Relaxed structures from a DFT study of acetylacetone (enol) adsorbed on a free monolayer of MoS2, with one top S in 16 missing

They can include metastable forms and reference structures, such as a clean host or a free molecule. Learned potentials proposed many of the starting structures, and made any amorphous part.

A slab (C5H8Mo16O2S31), relaxed in r2SCAN+rVV10 with the first atom held:
62
Lattice="12.6927 0 0 -6.3464 10.9922 0 0 0 24" pbc="T T F"
S 1.587 0.916 5.052
S 4.765 6.425 5.046
S 7.895 6.425 5.04
S -3.197 9.204 5.045
S 3.163 9.201 5.048
S 6.331 9.179 4.998
S 4.746 0.938 5.099
S 7.913 0.937 5.098
S 11.076 0.917 5.05
S -0.015 3.679 5.076
S 3.166 3.675 5.09
S 6.328 3.677 5.096
S 9.497 3.675 5.085
S -1.602 6.43 5.07
S 1.572 6.43 5.074
S -0.017 9.19 5.087
Mo -0.015 1.818 6.607
Mo 3.152 1.839 6.645
Mo 9.509 1.839 6.641
Mo -1.606 4.596 6.63
Mo 1.575 4.596 6.633
Mo 4.75 4.609 6.641
Mo 7.911 4.608 6.636
Mo -3.215 7.364 6.596
Mo -0.017 7.352 6.629
Mo 3.184 7.362 6.602
Mo 6.331 7.399 6.561
Mo -4.822 10.065 6.568
Mo -1.616 10.095 6.64
Mo 1.581 10.096 6.641
Mo 4.792 10.066 6.566
Mo 6.33 1.851 6.657
S 7.881 6.505 8.144
S 1.525 0.86 8.163
S 4.733 0.926 8.207
S 7.927 0.929 8.206
S 11.136 0.861 8.161
S -0.017 3.661 8.172
S 3.155 3.686 8.197
S 6.331 3.698 8.204
S 9.508 3.686 8.192
S -1.625 6.444 8.169
S 1.59 6.443 8.17
S 4.784 6.508 8.157
S -3.273 9.171 8.158
S -0.018 9.174 8.193
S 3.239 9.174 8.158
H 5.703 9.184 10.147
H 8.131 3.42 10.87
O 7.949 8.134 11.002
H -3.913 6.9 11.144
C 6.796 7.652 11.129
H 4.667 8.06 11.066
C 5.622 8.582 11.056
O 8.909 5.884 11.29
C 6.598 6.255 11.341
C 7.69 5.417 11.422
H 5.602 5.851 11.448
H 6.571 3.614 11.707
C 7.603 3.954 11.664
H 5.666 9.274 11.9
H 8.109 3.712 12.601

A slab (C5H8Mo16O2S31), relaxed in r2SCAN+rVV10 with the first atom held:
62
Lattice="12.6927 0 0 -6.3464 10.9922 0 0 0 24" pbc="T T F"
S 1.587 0.916 5.052
S 11.072 0.915 5.049
S 7.891 6.425 5.048
S 6.329 9.179 5.001
S 4.745 0.936 5.102
S 7.909 0.935 5.1
S -0.016 3.678 5.07
S 3.166 3.676 5.091
S 6.327 3.677 5.101
S 9.489 3.675 5.084
S -1.607 6.432 5.067
S 1.572 6.431 5.073
S 4.765 6.424 5.051
S -3.198 9.202 5.05
S -0.019 9.191 5.088
S 3.162 9.201 5.051
Mo -0.018 1.818 6.603
Mo 3.15 1.839 6.646
Mo 9.506 1.839 6.64
Mo -1.609 4.595 6.622
Mo 1.572 4.596 6.63
Mo 4.748 4.609 6.645
Mo 7.908 4.609 6.641
Mo -3.218 7.361 6.602
Mo -0.02 7.351 6.627
Mo 3.182 7.362 6.605
Mo 6.329 7.401 6.567
Mo -4.824 10.066 6.57
Mo -1.617 10.094 6.645
Mo 1.58 10.094 6.644
Mo 4.79 10.066 6.568
Mo 6.328 1.85 6.661
S 1.521 0.863 8.162
S 4.731 0.926 8.21
S 7.927 0.928 8.208
S 11.134 0.864 8.16
S -0.023 3.661 8.165
S 3.149 3.686 8.198
S 6.33 3.696 8.209
S 9.509 3.686 8.189
S -1.624 6.438 8.161
S 1.585 6.444 8.168
S 4.781 6.507 8.162
S 7.878 6.509 8.158
S -3.275 9.169 8.163
S -0.02 9.169 8.197
S 3.24 9.173 8.162
H 1.459 4.99 10.696
H 7.709 5.174 10.793
H 8.524 3.649 11.244
O -2.935 6.679 11.238
C -2.938 5.428 11.338
O -0.462 6.659 11.311
H -1.45 6.95 11.252
C -1.72 4.685 11.385
C -0.514 5.348 11.391
H -1.738 3.607 11.454
H 0.705 3.594 11.504
C 0.805 4.677 11.513
C 8.44 4.713 11.457
H 1.286 4.991 12.443
H 8.072 4.836 12.479

A slab (C5H8Mo16O2S31), relaxed in r2SCAN+rVV10 with the first atom held:
62
Lattice="12.6927 0 0 -6.3464 10.9922 0 0 0 24" pbc="T T F"
S 1.587 0.916 5.052
S 11.073 0.919 5.047
S 4.768 6.424 5.045
S 3.162 9.203 5.04
S 6.33 9.178 4.998
S 4.746 0.937 5.101
S 7.911 0.94 5.096
S -0.019 3.679 5.075
S 3.166 3.675 5.089
S 6.33 3.677 5.101
S 9.492 3.677 5.091
S -1.608 6.431 5.077
S 1.568 6.43 5.07
S 7.894 6.425 5.052
S -3.199 9.2 5.052
S -0.022 9.19 5.085
Mo -0.018 1.818 6.605
Mo 3.151 1.839 6.645
Mo 9.508 1.837 6.643
Mo -1.609 4.595 6.634
Mo 1.574 4.596 6.629
Mo 4.749 4.608 6.641
Mo 7.909 4.608 6.646
Mo -3.218 7.362 6.609
Mo -0.018 7.353 6.629
Mo 3.183 7.362 6.595
Mo 6.328 7.402 6.566
Mo -4.826 10.066 6.569
Mo -1.617 10.095 6.643
Mo 1.579 10.096 6.635
Mo 4.788 10.068 6.562
Mo 6.33 1.849 6.66
S 3.236 9.175 8.143
S 1.522 0.862 8.162
S 4.732 0.927 8.209
S 7.928 0.923 8.208
S 11.135 0.858 8.16
S -0.016 3.66 8.171
S 3.152 3.686 8.196
S 6.328 3.695 8.209
S 9.506 3.682 8.197
S -1.621 6.442 8.173
S 1.594 6.445 8.165
S 4.777 6.508 8.156
S 7.874 6.507 8.163
S -3.276 9.174 8.164
S -0.016 9.177 8.192
H 6.194 8.648 10.229
H 0.005 7.66 10.804
H 5.876 7.223 11.244
C 5.762 8.303 11.173
C 4.336 8.712 11.234
O 4.132 10.007 11.168
H 3.1 10.104 11.191
C 3.277 7.835 11.334
O 1.715 9.573 11.256
H 1.064 6.363 11.424
H 3.463 6.772 11.395
C 1.944 8.342 11.358
C 0.782 7.409 11.529
H 6.321 8.789 11.975
H 0.354 7.566 12.523

A slab (C5H8Mo16O2S31), relaxed in r2SCAN+rVV10 with the first atom held:
62
Lattice="12.6927 0 0 -6.3464 10.9922 0 0 0 24" pbc="T T F"
S 1.587 0.916 5.052
S 11.075 0.918 5.046
S 3.165 9.201 5.046
S 6.331 9.179 5
S 4.745 0.938 5.099
S 7.912 0.937 5.093
S -0.016 3.681 5.073
S 3.167 3.677 5.09
S 6.329 3.679 5.098
S 9.492 3.679 5.085
S -1.607 6.433 5.074
S 1.572 6.432 5.074
S 4.768 6.425 5.051
S 7.892 6.428 5.051
S -3.199 9.202 5.051
S -0.019 9.191 5.087
Mo -0.016 1.82 6.603
Mo 3.152 1.84 6.645
Mo 9.508 1.841 6.637
Mo -1.609 4.596 6.628
Mo 1.575 4.596 6.631
Mo 4.751 4.608 6.644
Mo 7.908 4.609 6.641
Mo -3.217 7.363 6.606
Mo -0.017 7.353 6.629
Mo 3.185 7.363 6.603
Mo 6.33 7.403 6.569
Mo -4.825 10.067 6.57
Mo -1.616 10.097 6.643
Mo 1.582 10.096 6.638
Mo 4.791 10.068 6.565
Mo 6.33 1.851 6.656
S 1.522 0.864 8.162
S 4.735 0.929 8.209
S 7.929 0.928 8.197
S 11.134 0.863 8.155
S -0.018 3.661 8.169
S 3.153 3.685 8.197
S 6.332 3.693 8.208
S 9.504 3.686 8.19
S -1.622 6.441 8.17
S 1.59 6.444 8.17
S 4.781 6.507 8.162
S 7.877 6.506 8.161
S -3.275 9.175 8.162
S -0.018 9.177 8.192
S 3.243 9.177 8.156
H 1.354 8.542 10.709
H 10.661 3.328 10.9
H 11.63 1.836 11.086
O 7.21 0.037 11.348
H 7.437 1.041 11.291
C 9.494 1.596 11.332
O 8.399 2.204 11.263
C 9.548 0.168 11.357
C 10.762 2.39 11.443
C 2.033 10.432 11.391
H 4.153 10.649 11.399
H 2.968 8.509 11.46
C 1.977 8.953 11.507
H 10.923 2.632 12.498
H 1.501 8.683 12.453
